Relaxed structures from a DFT study of a Ga dangling bond (backed by three As) near the interface of Al2O3 on In0.5Ga0.5As(110)

They can include metastable forms and reference structures, such as a clean host or a free molecule. Learned potentials proposed many of the starting structures, and made any amorphous part.

A periodic cell (Al60As54Ga30H3In24O90, charge +1), relaxed in HSE06:
261
Lattice="11.849 0 0 0 12.4576 0 0.4713 -0.3127 30.4117" pbc="T T T"
As 1.67 4.103 0.192
As 1.647 8.227 0.221
As 7.375 8.25 0.167
As 1.653 12.417 0.316
As 7.84 4.12 0.422
Ga 9.101 1.883 0.614
Ga 8.917 6.443 0.641
Ga 8.963 10.022 0.695
As 7.768 12.266 0.825
Ga 2.808 2.053 0.916
Ga 2.784 10.309 0.874
Ga 2.776 6.169 0.957
H 8.595 12.28 2.098
In 0.206 4.104 2.423
In 6.177 4.103 2.497
In 0.25 8.215 2.501
In 6.125 8.249 2.469
In 0.21 12.344 2.513
As 10.504 1.997 2.614
As 4.542 6.156 2.625
As 10.442 6.184 2.556
As 10.461 10.247 2.624
As 4.447 10.254 2.645
As 4.495 2.096 2.66
In 5.89 12.387 2.714
As 1.712 4.107 4.599
As 7.684 4.094 4.629
Ga 9.053 6.174 4.647
As 1.759 8.21 4.638
As 7.655 8.231 4.6
As 1.745 12.387 4.643
Ga 3.085 2.039 4.728
Ga 9.03 2.008 4.656
Ga 3.138 6.144 4.702
Ga 3.091 10.302 4.726
Ga 9.022 10.303 4.666
As 7.633 12.39 4.68
In 0.139 -0.059 6.717
As 10.391 2.008 6.719
In 0.128 4.09 6.7
In 6.083 4.081 6.726
As 4.49 6.153 6.745
As 10.388 6.163 6.723
In 0.127 8.236 6.698
In 6.077 8.233 6.708
As 4.49 10.313 6.74
As 10.394 10.322 6.711
In 6.066 -0.054 6.789
As 4.467 2.02 6.771
As 1.722 -0.06 8.794
As 7.66 -0.053 8.845
Ga 3.076 2.026 8.841
Ga 9.03 2.017 8.812
As 1.705 4.094 8.79
As 7.662 4.086 8.808
Ga 3.074 6.168 8.786
Ga 9.026 6.165 8.813
As 1.714 8.247 8.77
As 7.667 8.242 8.781
Ga 3.088 10.32 8.784
Ga 9.023 10.327 8.784
As 4.468 6.163 10.814
As 4.489 10.32 10.801
As 10.37 10.329 10.843
In 11.978 -0.055 10.881
In 6.04 -0.036 10.918
As 4.442 2.023 10.909
As 10.379 2.021 10.886
In 6.051 4.085 10.886
In 11.982 4.086 10.9
As 10.39 6.166 10.886
In 6.058 8.233 10.856
In 11.975 8.256 10.865
As 1.752 -0.087 12.936
Ga 3.109 6.176 12.87
As 1.757 8.26 12.903
Ga 3.159 10.325 12.87
Ga 8.911 10.355 12.851
As 7.584 -0.012 13.016
Ga 3.109 2.001 13.021
Ga 8.977 2.031 12.952
As 1.765 4.093 12.952
As 7.603 4.109 12.992
Ga 8.993 6.171 12.952
As 7.611 8.229 12.953
In 11.846 -0.109 14.878
As 10.458 2.057 14.941
In 11.94 8.327 14.929
As 10.268 10.295 14.855
As 4.579 10.393 14.88
In 12.037 4.111 15.033
As 4.374 6.168 14.979
As 10.43 6.178 14.983
In 5.998 8.218 15.041
In 5.985 4.089 15.088
As 4.45 1.999 15.152
In 6.228 -0.003 15.313
Ga 2.6 6.46 16.691
Ga 3.01 10.3 16.734
As 1.616 -0.09 16.913
As 7.886 3.877 16.942
Ga 8.928 10.283 16.928
Ga 2.794 2.035 17.018
Ga 9.005 6.057 16.992
As 1.36 8.486 17.138
Ga 9.52 1.836 17.225
As 7.568 8.094 17.163
As 1.478 4.257 17.322
As 7.812 0.004 17.436
H 3.956 10.401 18.006
H 7.115 3.99 18.238
O 3.578 6.641 18.325
O 10.326 9.978 18.292
O 10.748 2.786 18.421
O 9.95 5.536 18.829
O 3.386 1.454 18.891
Al 11.285 4.393 19.034
O 10.447 0.451 19.064
O 4.976 4.062 19.134
Al 10.98 11.328 19.211
Al 2.09 0.139 19.28
Al 3.787 5.285 19.396
Al 3.855 7.85 19.57
Al 7.033 8.446 19.609
O 5.158 9.026 19.58
Al 9.73 9.099 19.728
O 8.042 9.872 19.69
O 0.791 11.172 19.727
Al 11.138 1.801 19.938
O 8.753 7.657 19.858
Al 4.013 2.682 19.983
O 6.259 11.565 20.067
O 2.778 4.084 20.23
Al 8.991 6.025 20.234
O 1.085 1.359 20.255
O 2.295 8.373 20.346
Al 4.849 10.612 20.329
O 3.195 11.282 20.252
O 5.923 2.298 20.418
Al 6.23 4.015 20.393
O 0.731 5.723 20.432
O 7.339 5.382 20.524
O 4.517 6.5 20.513
Al 1.885 10.11 20.534
O 10.919 3.603 20.698
O 11.269 8.528 20.683
Al 6.306 0.673 20.755
O 10.062 10.726 20.771
Al 8.094 11.199 20.765
Al 0.79 7.403 20.904
O 8.033 0.524 21.114
O 6.694 7.946 21.383
Al 1.663 4.626 21.486
Al 5.932 6.323 21.59
O 10.652 1.211 21.689
O 3.533 2.135 21.663
Al 1.839 1.79 21.774
O 5.447 4.503 21.917
O 9.822 5.933 21.853
Al 11.171 9.943 21.976
O 5.238 0.412 22.079
O 1.179 9.959 22.149
O 4.972 10.186 22.106
Al 8.995 1.418 22.229
Al 10.207 4.199 22.213
O 7.747 10.487 22.398
O 1.131 3.207 22.505
Al 6.45 9.253 22.537
O 8.731 3.153 22.607
O 2.62 5.437 22.727
O 0.568 7.093 22.72
Al 11.452 0.425 23.045
O 1.399 0.512 22.951
Al 4.808 1.972 22.977
Al 10.624 7.156 22.982
O 5.19 6.596 23.158
O 10.417 8.882 23.194
Al 4.754 11.607 23.235
Al 4.323 5.029 23.33
O 11.033 11.244 23.296
O 8.926 0.442 23.708
O 11.125 4.387 23.695
Al 1.952 9.662 23.708
O 2.884 8.184 23.834
O 6.439 1.974 23.88
Al 1.957 6.623 23.906
Al 7.945 11.39 23.946
O 4.262 3.412 24.028
Al 7.578 3.314 24.11
O 3.189 10.904 24.12
O 4.079 0.743 24.155
O 6.136 8.73 24.172
O 6.245 11.693 24.2
Al 0.455 2.995 24.267
O 11.17 1.564 24.355
Al 4.525 7.65 24.386
Al 2.336 0.567 24.468
O 10.111 6.702 24.602
Al 10.712 10.047 24.598
O 6.869 4.733 24.699
O 3.613 6.027 24.909
O 0.691 9.692 24.912
O 2.045 2.237 24.961
O 8.865 10.291 24.958
Al 6.012 0.698 25.247
Al 9.501 1.293 25.209
Al 11.225 5.338 25.232
O 8.809 2.928 25.343
O 0.905 6.391 25.383
Al 3.688 2.775 25.554
O 12.074 3.842 25.825
Al 6.549 8.501 25.886
O 2.05 -0.194 26.027
O 7.709 0.484 25.952
Al 3.308 11.022 25.952
O 7.511 6.999 26.072
Al 9.261 7.018 26.131
O 4.817 8.169 26.108
O 5.009 1.798 26.332
Al 6.82 5.308 26.323
O 4.904 11.44 26.318
O 10.77 10.308 26.384
Al 3.788 5.614 26.631
O 3 3.987 26.716
O 10.198 5.645 26.739
O 2.514 9.708 26.815
Al 0.654 9.941 26.761
Al 8.973 10.092 26.774
O 10.087 1.419 26.857
O 7.129 9.807 26.916
Al 8.973 3.04 27.143
Al 1.183 6.804 27.126
Al 1.321 3.664 27.188
O 5.36 5.47 27.158
O 9.443 8.357 27.259
O 2.899 6.959 27.438
O 7.716 4.289 27.494
Al 3.737 8.565 27.485
O 12.159 8.264 27.584
Al 7.902 0.327 27.708
Al 5.742 10.715 27.684
Al 1.757 0.333 27.782
O 0.944 1.994 27.814
O 0.75 5.248 27.932
O 0.507 11.467 27.948
O 9.064 11.463 27.964
Al 4.952 1.2 28.072
Al 11.082 1.857 28.215
O 6.27 -0.138 28.29
O 3.373 0.574 28.258
O 8.05 1.968 28.271
O 10.393 3.502 28.301
Al 10.86 5.199 28.317
O 4.736 9.551 28.48
Al 10.656 8.241 28.587
Al 10.721 11.475 28.742
Al 6.96 3.284 28.854
O 5.433 2.552 29.026
O 10.518 6.592 29.328
O 10.703 0.705 29.475
O 10.586 9.803 29.457

A periodic cell (Al60As54Ga30H3In24O90, net moment 1 μB), relaxed in HSE06:
261
Lattice="11.849 0 0 0 12.4576 0 0.4713 -0.3127 30.4117" pbc="T T T"
As 1.659 4.108 0.121
As 1.633 8.268 0.167
As 7.365 8.259 0.182
As 1.634 12.447 0.311
As 7.822 4.135 0.433
Ga 3.08 6.196 0.48
Ga 9.082 1.901 0.647
Ga 8.906 6.454 0.661
Ga 8.951 10.025 0.722
Ga 2.733 10.319 0.84
As 7.751 12.278 0.826
Ga 2.76 2.091 0.889
H 8.573 12.29 2.103
In 0.244 4.126 2.348
In 0.295 8.223 2.434
In 6.132 4.16 2.5
As 10.463 6.199 2.547
In 6.078 8.219 2.471
In 0.174 12.364 2.496
As 10.498 2.035 2.631
As 4.471 2.119 2.631
As 4.466 6.167 2.564
As 10.462 10.242 2.638
As 4.422 10.26 2.613
In 5.854 12.401 2.697
Ga 9.01 2.015 4.648
As 1.708 4.122 4.568
As 7.674 4.107 4.618
Ga 9.054 6.186 4.627
As 1.756 8.217 4.613
As 7.646 8.24 4.587
As 1.736 12.399 4.622
Ga 3.075 2.054 4.701
Ga 3.152 6.155 4.661
Ga 3.083 10.309 4.696
Ga 9.005 10.317 4.654
As 7.605 12.401 4.669
In 0.135 -0.051 6.694
As 10.383 2.017 6.714
In 0.129 4.097 6.664
In 6.078 4.097 6.711
As 4.478 6.162 6.74
As 10.387 6.171 6.713
In 0.127 8.246 6.665
In 6.071 8.235 6.691
As 4.481 10.318 6.724
As 10.386 10.331 6.703
In 6.053 -0.046 6.778
As 4.46 2.033 6.758
As 1.719 -0.053 8.781
As 7.656 -0.047 8.837
Ga 3.075 2.034 8.823
Ga 9.03 2.023 8.802
As 1.699 4.101 8.773
As 7.66 4.092 8.801
Ga 3.076 6.174 8.777
Ga 9.026 6.172 8.799
As 7.665 8.249 8.773
As 1.707 8.252 8.756
Ga 3.085 10.323 8.766
Ga 9.023 10.334 8.774
As 4.466 6.167 10.816
In 6.06 8.236 10.846
As 4.487 10.324 10.793
As 10.371 10.334 10.84
In 11.982 -0.051 10.868
In 6.041 -0.032 10.908
As 4.441 2.027 10.903
As 10.38 2.025 10.885
In 6.053 4.091 10.876
In 11.985 4.09 10.884
As 10.39 6.169 10.882
In 11.978 8.259 10.851
Ga 8.917 10.357 12.848
As 1.754 -0.085 12.933
Ga 8.983 2.032 12.95
As 1.765 4.096 12.948
Ga 3.114 6.178 12.87
Ga 8.999 6.173 12.948
As 1.757 8.262 12.898
Ga 3.163 10.326 12.862
As 7.586 -0.01 13.013
Ga 3.114 2.004 13.015
As 7.605 4.111 12.99
As 7.614 8.232 12.951
In 11.853 -0.108 14.878
As 10.461 2.058 14.947
In 11.948 8.328 14.929
As 10.272 10.296 14.859
As 4.585 10.394 14.876
In 12.043 4.111 15.032
As 4.38 6.168 14.982
As 10.435 6.178 14.988
In 6.006 8.218 15.04
In 5.992 4.088 15.087
As 4.453 1.999 15.154
In 6.237 -0.001 15.31
Ga 2.608 6.455 16.695
Ga 3.023 10.305 16.735
As 1.619 -0.09 16.922
As 7.891 3.877 16.949
Ga 8.933 10.283 16.932
Ga 2.8 2.034 17.024
Ga 9.012 6.055 16.999
As 1.374 8.487 17.138
Ga 9.53 1.838 17.235
As 7.573 8.092 17.169
As 1.481 4.255 17.326
As 7.818 0.005 17.439
H 3.974 10.411 18.003
H 7.119 3.991 18.245
O 3.58 6.632 18.334
O 10.329 9.975 18.299
O 10.759 2.787 18.438
O 9.954 5.532 18.846
O 3.389 1.45 18.904
O 10.454 0.45 19.075
O 4.977 4.056 19.147
Al 11.294 4.395 19.058
Al 10.982 11.324 19.221
Al 2.092 0.135 19.291
Al 3.789 5.278 19.408
Al 3.858 7.843 19.577
Al 7.036 8.439 19.619
O 5.16 9.02 19.583
Al 9.733 9.094 19.734
O 8.044 9.866 19.694
O 0.793 11.167 19.735
O 8.756 7.652 19.874
Al 11.143 1.798 19.954
Al 4.013 2.676 20
O 6.263 11.56 20.073
O 2.777 4.079 20.239
O 1.091 1.354 20.27
Al 8.994 6.018 20.251
Al 4.851 10.607 20.334
O 3.196 11.273 20.255
O 5.927 2.292 20.429
Al 6.232 4.009 20.408
O 0.726 5.71 20.435
O 2.296 8.363 20.351
O 7.342 5.375 20.537
O 4.519 6.495 20.522
Al 1.886 10.101 20.541
O 10.921 3.597 20.717
O 11.279 8.526 20.68
Al 6.307 0.666 20.769
O 10.065 10.718 20.776
Al 8.094 11.191 20.773
Al 0.79 7.393 20.911
O 8.035 0.515 21.125
O 6.692 7.94 21.392
Al 1.661 4.617 21.498
Al 5.93 6.317 21.605
O 10.656 1.202 21.701
O 3.533 2.134 21.679
Al 1.839 1.784 21.794
O 5.443 4.5 21.926
O 9.825 5.922 21.869
Al 11.178 9.935 21.982
O 5.227 0.402 22.081
O 4.971 10.177 22.108
Al 8.999 1.407 22.241
Al 10.21 4.188 22.235
O 1.186 9.95 22.157
O 7.749 10.476 22.402
O 1.127 3.201 22.52
Al 6.448 9.248 22.549
O 8.732 3.14 22.616
O 2.621 5.431 22.732
O 0.569 7.079 22.723
O 1.4 0.502 22.964
Al 4.807 1.96 22.997
Al 10.628 7.142 23.002
Al 11.452 0.418 23.062
O 5.188 6.589 23.172
O 10.42 8.87 23.192
Al 4.749 11.596 23.241
Al 4.321 5.022 23.345
O 11.035 11.234 23.297
O 8.934 0.43 23.717
O 11.124 4.376 23.72
Al 1.957 9.656 23.722
O 2.884 8.174 23.837
O 6.437 1.956 23.889
Al 1.959 6.613 23.919
O 4.265 3.406 24.043
Al 7.947 11.381 23.954
Al 7.576 3.294 24.121
O 3.197 10.889 24.134
O 4.078 0.726 24.163
O 6.133 8.723 24.18
O 6.248 11.68 24.19
Al 0.458 2.988 24.298
O 11.171 1.554 24.373
Al 4.522 7.643 24.402
Al 2.334 0.561 24.485
O 10.117 6.698 24.62
Al 10.712 10.035 24.6
O 6.885 4.73 24.686
O 3.604 6.019 24.916
O 0.69 9.681 24.915
O 2.052 2.233 24.959
O 8.863 10.274 24.956
Al 9.495 1.279 25.228
Al 5.991 0.658 25.273
Al 11.23 5.329 25.26
O 8.807 2.914 25.353
O 0.902 6.39 25.39
Al 3.684 2.779 25.575
O 12.089 3.837 25.855
Al 6.548 8.497 25.897
O 2.045 -0.202 26.038
O 7.708 0.464 25.956
Al 3.318 11.031 25.972
O 7.516 6.998 26.073
O 4.816 8.169 26.119
Al 9.265 7.019 26.15
O 5.005 1.797 26.337
Al 6.829 5.303 26.312
O 4.926 11.466 26.302
O 10.768 10.311 26.374
Al 3.779 5.608 26.647
O 2.991 3.983 26.735
O 10.191 5.638 26.755
O 2.517 9.711 26.819
Al 0.65 9.944 26.767
Al 8.979 10.091 26.779
O 10.077 1.411 26.875
O 7.132 9.81 26.913
O 5.362 5.457 27.125
Al 1.176 6.813 27.136
Al 8.974 3.042 27.155
Al 1.319 3.664 27.25
O 9.444 8.361 27.272
O 2.893 6.963 27.429
O 7.719 4.294 27.492
Al 3.732 8.566 27.506
O 12.146 8.271 27.575
Al 7.915 0.333 27.718
Al 5.754 10.727 27.679
Al 1.754 0.315 27.819
O 0.938 1.969 27.811
O 0.739 5.266 27.943
O 0.497 11.453 27.955
O 9.068 11.46 27.968
Al 4.955 1.201 28.08
O 3.389 0.54 28.24
Al 11.08 1.849 28.234
O 6.279 -0.132 28.291
O 8.04 1.977 28.273
O 10.398 3.499 28.306
Al 10.853 5.201 28.34
O 4.74 9.573 28.466
Al 10.659 8.246 28.608
Al 10.718 11.474 28.77
Al 6.953 3.3 28.862
O 5.43 2.558 29.022
O 10.509 6.598 29.337
O 10.694 0.699 29.49
O 10.576 9.806 29.473

A periodic cell (Al60As54Ga30H3In24O90, charge -1), relaxed in HSE06:
261
Lattice="11.849 0 0 0 12.4576 0 0.4713 -0.3127 30.4117" pbc="T T T"
As 1.676 4.146 0.043
Ga 3.45 6.223 0.02
As 1.653 8.27 0.123
As 7.346 8.273 0.198
As 1.623 0.015 0.298
As 7.798 4.15 0.44
Ga 9.057 1.922 0.671
Ga 8.885 6.466 0.673
Ga 8.936 10.028 0.745
Ga 2.714 2.134 0.842
Ga 2.679 10.319 0.797
As 7.734 12.291 0.83
H 8.553 12.301 2.107
In 0.262 4.151 2.255
In 0.327 8.234 2.361
In 6.089 4.214 2.507
As 4.392 6.176 2.486
As 10.471 6.218 2.535
In 6.027 8.196 2.475
In 0.147 12.384 2.47
As 4.444 2.143 2.596
As 10.493 2.07 2.635
As 10.464 10.244 2.645
As 4.395 10.271 2.578
In 5.816 12.417 2.681
As 1.699 4.142 4.523
As 1.727 -0.044 4.598
Ga 9 2.026 4.637
As 7.67 4.121 4.606
Ga 3.172 6.17 4.613
Ga 9.054 6.2 4.608
As 1.75 8.226 4.584
As 7.639 8.254 4.572
Ga 8.994 10.333 4.641
As 7.587 -0.041 4.654
Ga 3.062 2.074 4.665
Ga 3.072 10.319 4.662
In 0.133 4.109 6.621
In 0.13 8.259 6.633
In 0.134 -0.038 6.671
As 4.452 2.049 6.737
As 10.381 2.03 6.707
In 6.074 4.114 6.693
As 4.469 6.173 6.727
As 10.388 6.183 6.704
In 6.067 8.243 6.672
As 4.473 10.328 6.706
As 10.382 10.343 6.696
In 6.043 -0.033 6.761
As 1.704 8.262 8.74
Ga 3.087 10.331 8.747
As 1.719 -0.043 8.767
As 7.654 -0.036 8.825
Ga 3.076 2.047 8.803
Ga 9.032 2.034 8.791
As 1.696 4.112 8.752
As 7.659 4.102 8.791
Ga 3.079 6.184 8.762
Ga 9.028 6.183 8.785
As 7.663 8.259 8.764
Ga 9.024 10.344 8.763
As 4.467 6.176 10.814
In 6.064 8.245 10.836
In 11.982 8.268 10.836
As 4.488 10.332 10.785
As 10.373 10.342 10.837
In 6.045 -0.024 10.896
In 11.987 -0.042 10.855
As 4.442 2.037 10.895
As 10.383 2.034 10.883
In 6.057 4.1 10.866
In 11.991 4.098 10.866
As 10.393 6.177 10.878
Ga 8.926 10.363 12.847
As 1.757 -0.078 12.93
Ga 8.991 2.038 12.947
As 1.768 4.102 12.942
Ga 3.12 6.184 12.867
Ga 9.007 6.179 12.945
As 7.619 8.237 12.949
As 1.759 8.267 12.893
Ga 3.169 10.332 12.854
As 7.59 -0.004 13.008
Ga 3.119 2.011 13.008
As 7.611 4.117 12.986
In 11.861 -0.104 14.881
In 11.958 8.332 14.929
As 10.278 10.299 14.864
As 4.593 10.398 14.872
As 10.466 2.061 14.956
In 12.051 4.113 15.029
As 4.388 6.17 14.984
As 10.44 6.182 14.994
In 6.016 8.221 15.04
In 6.003 4.089 15.084
As 4.459 2.002 15.156
In 6.247 0.004 15.306
Ga 2.62 6.451 16.7
Ga 3.039 10.309 16.736
As 1.628 -0.091 16.93
Ga 8.938 10.283 16.938
Ga 2.808 2.034 17.032
As 7.897 3.876 16.959
Ga 9.021 6.053 17.009
As 1.39 8.489 17.138
Ga 9.544 1.843 17.25
As 7.577 8.089 17.18
As 1.486 4.254 17.327
As 7.825 0.007 17.443
H 3.995 10.418 17.999
H 7.119 3.996 18.251
O 3.584 6.623 18.345
O 10.329 9.974 18.308
O 10.773 2.791 18.457
O 3.393 1.446 18.916
O 9.958 5.529 18.866
O 10.462 0.45 19.087
Al 11.307 4.402 19.087
O 4.979 4.049 19.163
Al 10.981 11.321 19.236
Al 2.094 0.131 19.302
Al 3.791 5.271 19.423
Al 3.858 7.836 19.588
Al 7.037 8.43 19.634
O 5.159 9.014 19.591
Al 9.734 9.088 19.742
O 8.043 9.858 19.701
O 0.793 11.162 19.744
O 8.757 7.644 19.894
Al 11.151 1.795 19.972
Al 4.013 2.67 20.017
O 6.264 11.554 20.082
O 2.773 4.073 20.247
O 1.098 1.349 20.287
Al 8.996 6.009 20.272
Al 4.853 10.601 20.345
O 3.196 11.261 20.257
O 5.931 2.285 20.441
Al 6.231 4.002 20.426
O 0.716 5.694 20.433
O 2.294 8.352 20.356
O 4.52 6.491 20.534
Al 1.884 10.091 20.549
O 7.343 5.366 20.554
O 10.929 3.588 20.739
O 11.286 8.523 20.676
Al 6.308 0.659 20.786
O 10.064 10.709 20.785
Al 8.092 11.18 20.785
Al 0.786 7.38 20.918
O 8.036 0.504 21.137
O 6.687 7.933 21.406
Al 1.654 4.603 21.51
Al 5.926 6.309 21.626
O 10.664 1.189 21.715
O 3.533 2.134 21.697
Al 1.84 1.777 21.818
O 5.433 4.495 21.935
O 9.829 5.907 21.888
Al 11.181 9.924 21.989
O 5.216 0.393 22.086
O 4.968 10.169 22.114
O 1.189 9.941 22.166
Al 9.007 1.39 22.253
Al 10.217 4.173 22.262
O 7.749 10.464 22.41
O 1.122 3.194 22.537
O 8.741 3.122 22.622
Al 6.444 9.241 22.565
O 2.616 5.425 22.732
O 0.566 7.063 22.724
O 1.403 0.488 22.979
Al 4.807 1.951 23.019
Al 10.63 7.127 23.025
Al 11.456 0.407 23.083
O 5.184 6.579 23.191
O 10.421 8.856 23.192
O 11.034 11.221 23.301
Al 4.743 11.587 23.251
Al 4.31 5.015 23.36
O 8.941 0.416 23.728
Al 1.96 9.65 23.737
O 11.124 4.36 23.752
O 2.882 8.165 23.84
O 6.438 1.943 23.895
Al 1.957 6.603 23.933
Al 7.948 11.371 23.966
Al 7.586 3.273 24.126
O 4.268 3.401 24.063
O 4.079 0.71 24.171
O 6.123 8.716 24.192
O 3.201 10.879 24.151
O 6.25 11.67 24.185
Al 0.463 2.977 24.341
O 11.174 1.54 24.396
Al 4.513 7.633 24.423
Al 2.335 0.549 24.505
O 10.12 6.69 24.64
Al 10.71 10.021 24.605
O 6.932 4.737 24.654
O 3.581 6.009 24.919
O 0.685 9.668 24.919
O 2.061 2.224 24.959
O 8.859 10.254 24.957
Al 9.492 1.261 25.249
Al 5.977 0.629 25.294
Al 11.233 5.314 25.293
O 8.808 2.897 25.363
O 0.892 6.387 25.395
Al 3.679 2.783 25.599
O 12.103 3.829 25.897
Al 6.543 8.489 25.911
O 7.709 0.444 25.96
Al 3.322 11.034 25.999
O 2.037 -0.214 26.052
O 7.519 6.997 26.075
O 4.811 8.162 26.136
Al 9.268 7.017 26.171
O 5.004 1.793 26.341
Al 6.847 5.295 26.284
O 4.942 11.476 26.292
O 10.764 10.314 26.368
Al 3.762 5.598 26.657
O 2.976 3.976 26.756
O 10.179 5.626 26.772
O 2.516 9.708 26.826
Al 0.645 9.945 26.777
Al 8.981 10.086 26.787
O 10.063 1.398 26.898
O 7.132 9.807 26.915
O 5.361 5.419 27.051
Al 1.163 6.822 27.143
Al 8.973 3.04 27.168
Al 1.318 3.662 27.338
O 9.445 8.361 27.287
O 2.88 6.964 27.411
O 7.718 4.296 27.485
Al 3.723 8.561 27.533
O 12.129 8.277 27.57
Al 7.926 0.336 27.727
Al 5.762 10.733 27.68
O 0.929 1.936 27.81
Al 1.75 0.293 27.863
O 0.719 5.291 27.956
O 0.484 11.435 27.965
O 9.067 11.454 27.975
Al 4.958 1.195 28.087
O 3.405 0.502 28.222
O 6.286 -0.131 28.292
Al 11.078 1.839 28.255
O 8.024 1.984 28.276
O 10.398 3.493 28.313
Al 10.841 5.2 28.364
O 4.739 9.591 28.46
Al 10.662 8.249 28.632
Al 10.711 11.47 28.795
Al 6.936 3.316 28.864
O 5.421 2.556 29.021
O 10.491 6.601 29.35
O 10.68 0.691 29.505
O 10.561 9.807 29.491
